Relaxed structures from a DFT study of these cases:
- RuO4 adsorbed on a full inhibitor layer of pivalic acid (bound by tBuCOOH → C5H9O2* + ½ H2; 3.4 per nm²) on bare Cu(111)
- the reaction RuO4 → RuO3* + O* at a full inhibitor layer of pivalic acid (bound by tBuCOOH → C5H9O2* + ½ H2; 3.4 per nm²) on bare Cu(111)
- RuO4 adsorbed on a full inhibitor layer of pivalic acid (bound by tBuCOOH → C5H9O2* + ½ H2; 3.4 per nm²), less one molecule per cell, on bare Cu(111)
- the reaction RuO4 → RuO3* + O* at a full inhibitor layer of pivalic acid (bound by tBuCOOH → C5H9O2* + ½ H2; 3.4 per nm²), less one molecule per cell, on bare Cu(111)

They can include metastable forms and reference structures, such as a clean host or a free molecule. Learned potentials proposed many of the starting structures, and made any amorphous part.

A slab (C25Cu108H45O14Ru), relaxed in r2SCAN+rVV10 with the first 54 atoms held:
193
Lattice="13.0813 0 0 -6.5407 11.3288 0 0 0 25" pbc="T T F"
Cu 2.907 0 6
Cu 7.267 0 6
Cu 11.628 0 6
Cu 0.727 1.259 6
Cu 5.087 1.259 6
Cu 9.448 1.259 6
Cu -1.454 2.518 6
Cu 2.907 2.518 6
Cu 7.267 2.518 6
Cu 0.727 3.776 6
Cu 5.087 3.776 6
Cu 9.448 3.776 6
Cu -1.454 5.035 6
Cu 2.907 5.035 6
Cu 7.267 5.035 6
Cu -3.634 6.294 6
Cu 0.727 6.294 6
Cu 5.087 6.294 6
Cu -1.454 7.553 6
Cu 2.907 7.553 6
Cu 7.267 7.553 6
Cu -3.634 8.811 6
Cu 0.727 8.811 6
Cu 5.087 8.811 6
Cu -5.814 10.07 6
Cu -1.453 10.07 6
Cu 2.907 10.07 6
Cu 1.454 0 8.056
Cu 5.814 0 8.056
Cu 10.174 0 8.056
Cu -0.727 1.259 8.056
Cu 3.634 1.259 8.056
Cu 7.994 1.259 8.056
Cu 1.454 2.518 8.056
Cu 5.814 2.518 8.056
Cu 10.174 2.518 8.056
Cu -0.727 3.776 8.056
Cu 3.634 3.776 8.056
Cu 7.994 3.776 8.056
Cu -2.907 5.035 8.056
Cu 1.454 5.035 8.056
Cu 5.814 5.035 8.056
Cu -0.727 6.294 8.056
Cu 3.634 6.294 8.056
Cu 7.994 6.294 8.056
Cu -2.907 7.553 8.056
Cu 1.454 7.553 8.056
Cu 5.814 7.553 8.056
Cu -5.087 8.811 8.056
Cu -0.727 8.811 8.056
Cu 3.634 8.811 8.056
Cu -2.907 10.07 8.056
Cu 1.454 10.07 8.056
Cu 5.814 10.07 8.056
Cu 2.162 1.235 10.112
Cu 6.508 1.245 10.108
Cu 10.904 1.246 10.091
Cu 4.347 2.499 10.133
Cu 8.731 2.513 10.088
Cu 2.163 3.748 10.054
Cu -2.162 3.753 10.093
Cu 6.528 3.751 10.093
Cu 0.001 5.022 10.134
Cu 4.37 5.023 10.06
Cu 8.735 5.029 10.071
Cu -2.177 6.305 10.112
Cu 2.163 6.296 10.067
Cu 6.528 6.302 10.126
Cu -0.02 7.531 10.113
Cu 8.684 7.545 10.113
Cu -2.171 8.808 10.127
Cu 2.183 8.784 10.087
Cu 6.514 8.774 10.13
Cu 4.366 10.023 10.097
Cu -4.361 10.059 10.083
Cu -0.022 10.087 10.113
Cu 2.152 11.32 10.089
Cu 6.538 11.312 10.088
Cu -0.016 2.487 10.153
Cu 4.35 7.532 10.178
Cu -2.192 11.318 10.163
Cu 2.906 5.032 11.963
Cu 0.751 8.841 12.04
Cu 9.469 1.217 12.079
Cu 2.872 2.469 12.113
Cu 7.313 2.532 12.078
Cu 9.442 3.777 12.099
Cu -1.449 5.037 12.103
Cu 7.304 5.019 12.063
Cu -3.654 6.328 12.09
Cu -3.649 8.789 12.094
Cu 7.246 10.018 12.069
Cu 2.89 10.059 12.086
Cu -3.669 11.279 12.145
Cu 5.049 11.271 12.083
Cu 7.266 0.01 12.178
Cu 0.653 1.175 12.185
Cu 5.048 1.275 12.204
Cu 11.577 2.446 12.212
Cu 0.656 3.744 12.163
Cu 5.133 3.758 12.153
Cu 0.699 6.292 12.19
Cu 5.107 6.267 12.191
Cu -1.46 7.546 12.225
Cu 2.875 7.575 12.22
Cu -1.459 10.053 12.205
Cu 7.273 7.526 12.292
Cu 5.062 8.8 12.26
O 2.081 3.593 13.493
O 4.463 4.951 13.557
O 2.123 6.309 13.577
O 7.431 1.243 13.841
O 10.37 4.643 13.76
O 2.763 0.065 14.065
O 0.706 0.954 14.132
O -0.781 7.708 14.122
O -0.968 9.938 14.11
O 5.271 1.69 14.188
O 11.253 2.649 14.216
O 5.195 8.76 14.233
O 7.036 7.482 14.281
C 6.462 1.708 14.563
C -2.161 3.799 14.573
Ru 2.867 4.878 14.631
C -0.587 8.851 14.636
C 1.736 0.476 14.681
H 8.344 3.541 14.65
C 6.05 8.046 14.837
H 6.789 4.378 14.853
H 2.128 8.948 14.864
H 1.428 10.574 15.008
H -0.017 5.233 15.098
C 7.527 3.735 15.345
C 1.566 9.623 15.52
H 0.204 3.532 15.557
H -2.148 6.418 15.586
C 6.893 2.426 15.839
C -0.264 4.473 15.846
H 4.968 5.831 15.79
H 3.757 7.154 15.801
H 1.075 6.99 15.889
C 0.229 8.979 15.928
H -5.229 9.533 15.929
H 8.836 1.442 15.994
C -1.79 4.303 15.955
H -3.51 9.883 16.053
C 1.776 0.313 16.194
H 3.858 0.843 16.198
H 4.909 3.229 16.228
H 7.926 4.271 16.206
H 9.532 5.554 16.214
O 2.734 4.631 16.281
C -2.465 5.635 16.274
C 4.638 6.737 16.3
C 5.778 7.76 16.324
H 12.685 0.342 16.359
H 2.171 9.792 16.415
C -4.494 10.154 16.439
H -0.825 10.815 16.444
H 7.229 6.177 16.544
H 4.535 9.531 16.495
C 7.94 1.607 16.593
H 2.791 2.195 16.597
C 0.532 7.638 16.575
C 2.952 1.124 16.728
H 11.232 2.265 16.722
C 0.479 0.781 16.837
H 0.393 1.863 16.759
C 5.736 2.769 16.765
H 0.146 4.793 16.803
H 7.538 0.642 16.893
H -0.375 7.128 16.888
C -0.548 9.867 16.904
C 10.969 3.273 17.036
C 6.972 7.118 17.024
H 7.856 7.752 17.012
C 5.294 9.002 17.071
H -1.465 9.368 17.227
H 5.363 1.887 17.283
H 9.91 3.299 17.284
H -2.206 5.932 17.293
H 4.352 6.46 17.316
H 6.108 9.688 17.285
H 8.216 2.143 17.502
H 6.088 3.476 17.521
H 1.156 7.801 17.457
H -4.532 9.939 17.51
H 3.08 0.926 17.796
H 0.059 10.059 17.792
H 0.476 0.52 17.899
H -1.55 3.516 17.94
H 4.857 8.693 18.025
H 6.708 6.915 18.065

A slab (C25Cu108H45O14Ru), relaxed in r2SCAN+rVV10 with the first 54 atoms held:
193
Lattice="13.0813 0 0 -6.5407 11.3288 0 0 0 25" pbc="T T F"
Cu 2.907 0 6
Cu 7.267 0 6
Cu 11.628 0 6
Cu 0.727 1.259 6
Cu 5.087 1.259 6
Cu 9.448 1.259 6
Cu -1.454 2.518 6
Cu 2.907 2.518 6
Cu 7.267 2.518 6
Cu 0.727 3.776 6
Cu 5.087 3.776 6
Cu 9.448 3.776 6
Cu -1.454 5.035 6
Cu 2.907 5.035 6
Cu 7.267 5.035 6
Cu -3.634 6.294 6
Cu 0.727 6.294 6
Cu 5.087 6.294 6
Cu -1.454 7.553 6
Cu 2.907 7.553 6
Cu 7.267 7.553 6
Cu -3.634 8.811 6
Cu 0.727 8.811 6
Cu 5.087 8.811 6
Cu -5.814 10.07 6
Cu -1.453 10.07 6
Cu 2.907 10.07 6
Cu 1.454 0 8.056
Cu 5.814 0 8.056
Cu 10.174 0 8.056
Cu -0.727 1.259 8.056
Cu 3.634 1.259 8.056
Cu 7.994 1.259 8.056
Cu 1.454 2.518 8.056
Cu 5.814 2.518 8.056
Cu 10.174 2.518 8.056
Cu -0.727 3.776 8.056
Cu 3.634 3.776 8.056
Cu 7.994 3.776 8.056
Cu -2.907 5.035 8.056
Cu 1.454 5.035 8.056
Cu 5.814 5.035 8.056
Cu -0.727 6.294 8.056
Cu 3.634 6.294 8.056
Cu 7.994 6.294 8.056
Cu -2.907 7.553 8.056
Cu 1.454 7.553 8.056
Cu 5.814 7.553 8.056
Cu -5.087 8.811 8.056
Cu -0.727 8.811 8.056
Cu 3.634 8.811 8.056
Cu -2.907 10.07 8.056
Cu 1.454 10.07 8.056
Cu 5.814 10.07 8.056
Cu 8.698 0 10.085
Cu 2.159 1.241 10.103
Cu 10.91 1.234 10.078
Cu 6.514 1.251 10.11
Cu -0.013 2.482 10.14
Cu 4.347 2.498 10.14
Cu 8.739 2.52 10.094
Cu 2.161 3.744 10.051
Cu -2.163 3.751 10.1
Cu 6.524 3.752 10.092
Cu -0.007 5.022 10.133
Cu 4.367 5.023 10.056
Cu 8.735 5.019 10.076
Cu -2.171 6.296 10.12
Cu 2.156 6.297 10.058
Cu 6.527 6.302 10.104
Cu -0.026 7.549 10.142
Cu 4.344 7.531 10.138
Cu 8.686 7.541 10.104
Cu -2.177 8.801 10.12
Cu 2.16 8.79 10.108
Cu -4.39 10.042 10.096
Cu 4.366 10.026 10.084
Cu -0.004 10.089 10.112
Cu -2.169 11.317 10.127
Cu 6.556 11.293 10.129
Cu 6.533 8.803 10.182
Cu 2.886 5.024 11.947
Cu 9.49 1.228 12.076
Cu 2.879 2.442 12.139
Cu 7.312 2.546 12.078
Cu 9.454 3.787 12.137
Cu -1.471 5.022 12.137
Cu 7.299 5.006 12.057
Cu 9.418 6.309 12.076
Cu -3.641 8.788 12.097
Cu 0.729 8.878 12.118
Cu 2.898 10.077 12.07
Cu -3.62 11.279 12.063
Cu 5.067 11.262 12.081
Cu 7.296 0.061 12.167
Cu 0.691 1.187 12.189
Cu 5.046 1.248 12.227
Cu 11.603 2.432 12.157
Cu 0.655 3.751 12.154
Cu 5.12 3.753 12.154
Cu 0.664 6.3 12.178
Cu 5.093 6.265 12.152
Cu 7.269 7.492 12.226
Cu 2.852 7.583 12.183
Cu 5.034 8.786 12.183
Cu -1.471 10.059 12.175
Cu -1.507 7.519 12.258
Cu 7.281 10.026 12.28
O 2.114 3.656 13.455
O 2.105 6.337 13.524
O 4.477 4.994 13.551
O -0.273 9.615 13.842
O 7.519 1.311 13.851
O 10.357 4.438 13.891
O 0.834 1.114 14.138
O 11.283 2.424 14.139
O 5.026 8.537 14.109
O 5.336 1.588 14.219
O 6.937 7.362 14.164
O -5.362 10.24 14.243
O -1.235 7.656 14.29
C 6.532 1.72 14.573
C 10.949 3.54 14.6
Ru 2.882 4.953 14.613
C 1.27 0.083 14.722
H 8.057 3.976 14.672
C 5.971 7.955 14.721
C -0.572 8.654 14.65
H 6.316 4.353 14.759
H -0.476 5.525 15.132
H -2.585 11.081 15.121
H 0.339 3.94 15.213
H 3.045 2.086 15.318
C 7.169 3.948 15.308
H 2.016 8.355 15.31
C -0.337 4.624 15.734
H 1.095 10.586 15.738
H 8.958 1.882 15.804
C 6.882 2.523 15.823
H -3.47 9.708 15.809
H 1.157 6.911 15.865
C -3.225 10.762 15.948
C 2.054 0.294 16.032
C -1.684 3.925 16
H -2.823 5.775 16.044
C 1.322 7.967 16.06
C -0.001 8.753 16.062
C 2.432 1.764 16.159
H 1.548 2.396 16.204
H 7.354 4.597 16.166
H 3.965 6.967 16.208
C 5.886 7.95 16.242
H 5.686 10.128 16.241
H -0.772 2.001 16.326
O 2.799 4.807 16.275
H 5.334 5.837 16.271
H -0.55 10.848 16.321
H 4.852 3.081 16.36
H 8.005 8.41 16.439
H 4.174 9.26 16.43
C 0.323 10.201 16.404
C 8.132 1.983 16.51
H 7.623 6.709 16.596
C 4.958 6.797 16.624
C -2.649 4.899 16.669
H 0.125 4.896 16.685
C 5.229 9.257 16.704
C 5.715 2.585 16.8
H -1.147 7.092 16.84
C 7.272 7.712 16.84
C -1.426 2.69 16.857
H 9.473 4.427 16.873
H -2.662 10.875 16.878
H 7.954 1.015 16.972
H 1.784 8.067 17.046
H 5.41 1.588 17.123
H 3.001 1.913 17.078
H 10.734 2.164 17.106
C -0.951 8.132 17.082
H -1.905 8.659 17.121
H 8.424 2.674 17.302
H -5.481 10.172 17.335
C -5.277 11.235 17.286
H 0.32 0.449 17.356
H 0.694 10.249 17.431
H -2.227 5.224 17.623
H 6.019 3.153 17.683
H 4.85 6.742 17.711
H -0.94 2.992 17.788
H 5.308 9.351 17.79
H 7.234 7.813 17.927
H -0.493 8.177 18.072
H 1.867 0.176 18.156

A slab (C25Cu108H45O10), relaxed in r2SCAN+rVV10 with the first 54 atoms held:
188
Lattice="13.0813 0 0 -6.5407 11.3288 0 0 0 25" pbc="T T F"
Cu 2.907 0 6
Cu 7.267 0 6
Cu 11.628 0 6
Cu 0.727 1.259 6
Cu 5.087 1.259 6
Cu 9.448 1.259 6
Cu -1.454 2.518 6
Cu 2.907 2.518 6
Cu 7.267 2.518 6
Cu 0.727 3.776 6
Cu 5.087 3.776 6
Cu 9.448 3.776 6
Cu -1.454 5.035 6
Cu 2.907 5.035 6
Cu 7.267 5.035 6
Cu -3.634 6.294 6
Cu 0.727 6.294 6
Cu 5.087 6.294 6
Cu -1.454 7.553 6
Cu 2.907 7.553 6
Cu 7.267 7.553 6
Cu -3.634 8.811 6
Cu 0.727 8.811 6
Cu 5.087 8.811 6
Cu -5.814 10.07 6
Cu -1.453 10.07 6
Cu 2.907 10.07 6
Cu 1.454 0 8.056
Cu 5.814 0 8.056
Cu 10.174 0 8.056
Cu -0.727 1.259 8.056
Cu 3.634 1.259 8.056
Cu 7.994 1.259 8.056
Cu 1.454 2.518 8.056
Cu 5.814 2.518 8.056
Cu 10.174 2.518 8.056
Cu -0.727 3.776 8.056
Cu 3.634 3.776 8.056
Cu 7.994 3.776 8.056
Cu -2.907 5.035 8.056
Cu 1.454 5.035 8.056
Cu 5.814 5.035 8.056
Cu -0.727 6.294 8.056
Cu 3.634 6.294 8.056
Cu 7.994 6.294 8.056
Cu -2.907 7.553 8.056
Cu 1.454 7.553 8.056
Cu 5.814 7.553 8.056
Cu -5.087 8.811 8.056
Cu -0.727 8.811 8.056
Cu 3.634 8.811 8.056
Cu -2.907 10.07 8.056
Cu 1.454 10.07 8.056
Cu 5.814 10.07 8.056
Cu 6.523 1.243 10.113
Cu 10.908 1.244 10.079
Cu 2.166 1.251 10.088
Cu -0.013 2.489 10.129
Cu 4.359 2.479 10.106
Cu 8.726 2.516 10.11
Cu 10.892 3.747 10.106
Cu 2.173 3.761 10.078
Cu 6.529 3.753 10.087
Cu -0.011 5.023 10.072
Cu 4.349 5.022 10.073
Cu 8.722 5.004 10.101
Cu -2.192 6.299 10.102
Cu 2.171 6.28 10.078
Cu 6.536 6.301 10.104
Cu -0.032 7.548 10.115
Cu 8.674 7.54 10.116
Cu 4.362 7.553 10.102
Cu -2.181 8.8 10.119
Cu 2.166 8.794 10.083
Cu 4.368 10.039 10.092
Cu -4.387 10.051 10.096
Cu -0.004 10.078 10.126
Cu -6.522 11.312 10.13
Cu -2.165 11.306 10.13
Cu 2.163 11.324 10.09
Cu 6.534 8.808 10.194
Cu 9.486 1.23 12.078
Cu 2.89 2.547 12.1
Cu 7.273 2.541 12.098
Cu 0.728 3.806 12.098
Cu 5.059 3.783 12.101
Cu -1.435 5.019 12.067
Cu 2.889 5.025 12.134
Cu 7.231 5.001 12.09
Cu 5.038 6.241 12.086
Cu 0.728 6.275 12.11
Cu 9.407 6.282 12.083
Cu 2.864 7.517 12.108
Cu -3.667 8.786 12.092
Cu 0.755 8.802 12.105
Cu 2.886 10.052 12.08
Cu -3.624 11.301 12.055
Cu 5.07 11.285 12.075
Cu 7.287 0.018 12.168
Cu 0.747 1.271 12.173
Cu 5.028 1.265 12.214
Cu 11.633 2.467 12.157
Cu 9.446 3.79 12.203
Cu -1.506 7.487 12.213
Cu 5.022 8.792 12.201
Cu -1.472 10.035 12.188
Cu 7.263 10.066 12.247
Cu 7.235 7.494 12.279
O 7.485 1.143 13.883
O -0.632 9.686 13.979
O 1.182 1.224 14.089
O 11.366 2.302 14.109
O 9.942 4.027 14.122
O 4.942 8.61 14.147
O 5.292 1.418 14.21
O 6.769 7.313 14.215
O -1.348 7.578 14.206
O -5.57 10.325 14.198
C 6.481 1.496 14.603
C -0.75 8.601 14.636
C 1.287 0.116 14.692
C 10.804 3.283 14.676
C 5.752 7.846 14.746
H 6.153 4.01 14.85
H 7.914 3.806 14.909
H 1.887 8.113 14.998
H -0.599 5.231 15.083
H 0.262 3.681 15.237
H -2.628 11.118 15.235
H 3.574 6.505 15.325
H 0.938 6.65 15.302
C 6.989 3.676 15.469
H 4.941 5.4 15.477
H -3.519 9.623 15.61
C -0.425 4.37 15.735
C 1.21 7.623 15.707
H 1.126 10.314 15.705
H 2.827 2.062 15.832
H 8.885 1.677 15.864
C 6.785 2.215 15.912
C -3.312 10.643 15.943
C 4.421 6.227 15.955
C -0.022 8.502 15.972
C 1.922 0.112 16.082
C -1.761 3.671 16.058
H -2.889 5.524 16.149
C 5.364 7.429 16.171
H -0.904 1.712 16.345
H 3.712 8.833 16.32
H 7.029 4.307 16.358
H 7.237 6.357 16.402
C 0.449 9.87 16.436
H 4.739 2.663 16.458
C 2.209 1.531 16.556
C 8.062 1.717 16.578
H 1.753 7.472 16.643
H -0.393 10.55 16.575
H 1.287 2.094 16.691
H 0.039 4.725 16.659
H -1.255 6.872 16.689
H 7.315 9.726 16.683
C 10.379 4.641 16.761
C 5.609 2.165 16.879
C 11.592 2.434 16.911
H 4.04 5.883 16.92
C 4.593 8.539 16.886
H -2.818 10.601 16.918
H 7.936 0.728 17.013
H 9.418 4.174 16.972
C 6.581 6.996 16.988
C -0.919 7.849 17.021
H 5.21 9.424 17.03
H 5.326 1.142 17.128
C -5.538 10.719 17.061
H 10.667 1.953 17.23
H -1.8 8.462 17.224
H -6.474 11.261 17.21
H 7.165 7.854 17.321
H 8.327 2.4 17.386
H 0.978 9.772 17.388
H 2.736 1.498 17.513
H -2.263 4.956 17.711
H -0.93 2.72 17.806
H 5.887 2.678 17.803
H 6.253 6.452 17.878
H 4.276 8.181 17.869
H -0.362 7.73 17.954
H -5.044 10.62 18.031

A slab (C25Cu108H45O10), relaxed in r2SCAN+rVV10 with the first 54 atoms held:
188
Lattice="13.0813 0 0 -6.5407 11.3288 0 0 0 25" pbc="T T F"
Cu 2.907 0 6
Cu 7.267 0 6
Cu 11.628 0 6
Cu 0.727 1.259 6
Cu 5.087 1.259 6
Cu 9.448 1.259 6
Cu -1.454 2.518 6
Cu 2.907 2.518 6
Cu 7.267 2.518 6
Cu 0.727 3.776 6
Cu 5.087 3.776 6
Cu 9.448 3.776 6
Cu -1.454 5.035 6
Cu 2.907 5.035 6
Cu 7.267 5.035 6
Cu -3.634 6.294 6
Cu 0.727 6.294 6
Cu 5.087 6.294 6
Cu -1.454 7.553 6
Cu 2.907 7.553 6
Cu 7.267 7.553 6
Cu -3.634 8.811 6
Cu 0.727 8.811 6
Cu 5.087 8.811 6
Cu -5.814 10.07 6
Cu -1.453 10.07 6
Cu 2.907 10.07 6
Cu 1.454 0 8.056
Cu 5.814 0 8.056
Cu 10.174 0 8.056
Cu -0.727 1.259 8.056
Cu 3.634 1.259 8.056
Cu 7.994 1.259 8.056
Cu 1.454 2.518 8.056
Cu 5.814 2.518 8.056
Cu 10.174 2.518 8.056
Cu -0.727 3.776 8.056
Cu 3.634 3.776 8.056
Cu 7.994 3.776 8.056
Cu -2.907 5.035 8.056
Cu 1.454 5.035 8.056
Cu 5.814 5.035 8.056
Cu -0.727 6.294 8.056
Cu 3.634 6.294 8.056
Cu 7.994 6.294 8.056
Cu -2.907 7.553 8.056
Cu 1.454 7.553 8.056
Cu 5.814 7.553 8.056
Cu -5.087 8.811 8.056
Cu -0.727 8.811 8.056
Cu 3.634 8.811 8.056
Cu -2.907 10.07 8.056
Cu 1.454 10.07 8.056
Cu 5.814 10.07 8.056
Cu 4.351 0 10.115
Cu 2.17 1.233 10.112
Cu 6.531 1.238 10.112
Cu 10.9 1.256 10.087
Cu -0.014 2.48 10.132
Cu 4.363 2.486 10.102
Cu 8.736 2.522 10.097
Cu -2.169 3.758 10.12
Cu 2.169 3.759 10.072
Cu 6.524 3.767 10.067
Cu -0.014 5.034 10.141
Cu 4.343 5.02 10.07
Cu 8.73 5.017 10.095
Cu -2.174 6.29 10.124
Cu 2.144 6.274 10.111
Cu 6.539 6.297 10.094
Cu -0.016 7.525 10.124
Cu 4.362 7.547 10.102
Cu 8.682 7.546 10.102
Cu -2.178 8.785 10.099
Cu 2.175 8.788 10.072
Cu 4.36 10.029 10.096
Cu -4.37 10.068 10.099
Cu 0.004 10.076 10.098
Cu 2.156 11.32 10.1
Cu 6.534 11.313 10.093
Cu 6.527 8.8 10.166
Cu 9.434 1.242 12.087
Cu 2.888 2.53 12.093
Cu 7.292 2.557 12.053
Cu 0.742 3.74 12.104
Cu 5.082 3.782 12.102
Cu 2.909 4.997 12.111
Cu 7.252 5.011 12.086
Cu 5.049 6.237 12.069
Cu 9.414 6.311 12.077
Cu 2.889 7.524 12.092
Cu -3.654 8.791 12.078
Cu 0.753 8.816 12.061
Cu -1.43 10.048 12.074
Cu 2.88 10.045 12.094
Cu 7.232 10.056 12.141
Cu -3.577 11.305 12.147
Cu 5.016 11.283 12.061
Cu 0.736 1.227 12.172
Cu 5.086 1.285 12.187
Cu 11.63 2.432 12.187
Cu 9.442 3.781 12.187
Cu -1.462 5.02 12.157
Cu 7.254 7.522 12.237
Cu -1.475 7.553 12.223
Cu 5.033 8.791 12.244
Cu 0.725 11.322 12.225
Cu 0.735 6.25 12.251
O -2.546 4.462 13.942
O -5.869 11.302 13.879
O 7.281 0.512 14.148
O 5.301 1.557 14.138
O -1.103 7.903 14.148
O -3.655 11.129 14.119
O 11.543 2.483 14.182
O 0.738 6.628 14.209
O 6.829 7.171 14.15
O 5.029 8.502 14.218
C -1.946 3.575 14.649
C -4.814 11.144 14.595
C 6.401 1.257 14.677
C -0.049 7.483 14.711
C 5.801 7.639 14.726
H 7.19 3.757 14.803
H 1.217 9.837 14.933
H 8.59 2.687 15.001
H 4.696 5.25 14.979
H 3.452 6.495 15.169
H 2.35 8.489 15.163
C 7.709 3.093 15.503
H 0.333 4.668 15.528
C 1.543 9.06 15.626
C 4.293 6.003 15.664
H 7.846 8.768 15.746
H 0.313 2.937 15.89
H -1.843 6.043 15.916
H -1.09 9.744 15.946
C 6.788 1.958 15.98
H 4.949 3.11 16.021
C 0.377 8.139 16.027
H -3.563 9.253 16.011
H 5.968 10.54 15.985
C -1.629 3.885 16.109
H 6.965 5.538 16.056
C 5.386 7.016 16.064
C -4.975 10.906 16.087
C -0.09 3.906 16.186
H -0.135 0.88 16.312
C -4.593 9.437 16.319
H 8.467 0.649 16.415
H 8.03 3.689 16.358
H 9.77 5.222 16.417
H 3.564 0.293 16.488
C -2.225 5.225 16.526
H 4.073 8.685 16.539
H 1.933 9.554 16.519
C -6.408 11.175 16.521
H 11.164 1.784 16.619
H 3.923 5.487 16.554
H 1.634 6.463 16.609
C -0.761 8.957 16.628
H 2.323 1.538 16.669
C 5.579 2.539 16.702
C 6.543 6.279 16.727
C 2.548 0.482 16.833
C 7.569 1.027 16.904
H -1.62 8.324 16.854
C 10.92 2.768 17.015
H 7.339 6.965 17.02
C 0.881 7.117 17.045
C 4.817 8.059 17.024
H 4.974 1.749 17.147
H 9.841 2.831 17.13
H 6.957 0.177 17.205
H 0.223 4.119 17.21
H 0.067 6.504 17.43
H 5.611 8.7 17.41
H -4.695 9.197 17.381
H 5.918 3.197 17.505
H -1.986 5.423 17.574
H 6.182 5.773 17.627
H -0.424 9.415 17.561
H 6.569 10.999 17.595
H 7.862 1.57 17.806
H 2.49 0.28 17.906
H 4.351 7.553 17.873
H 1.331 7.65 17.886
H 11.371 2.866 18.006
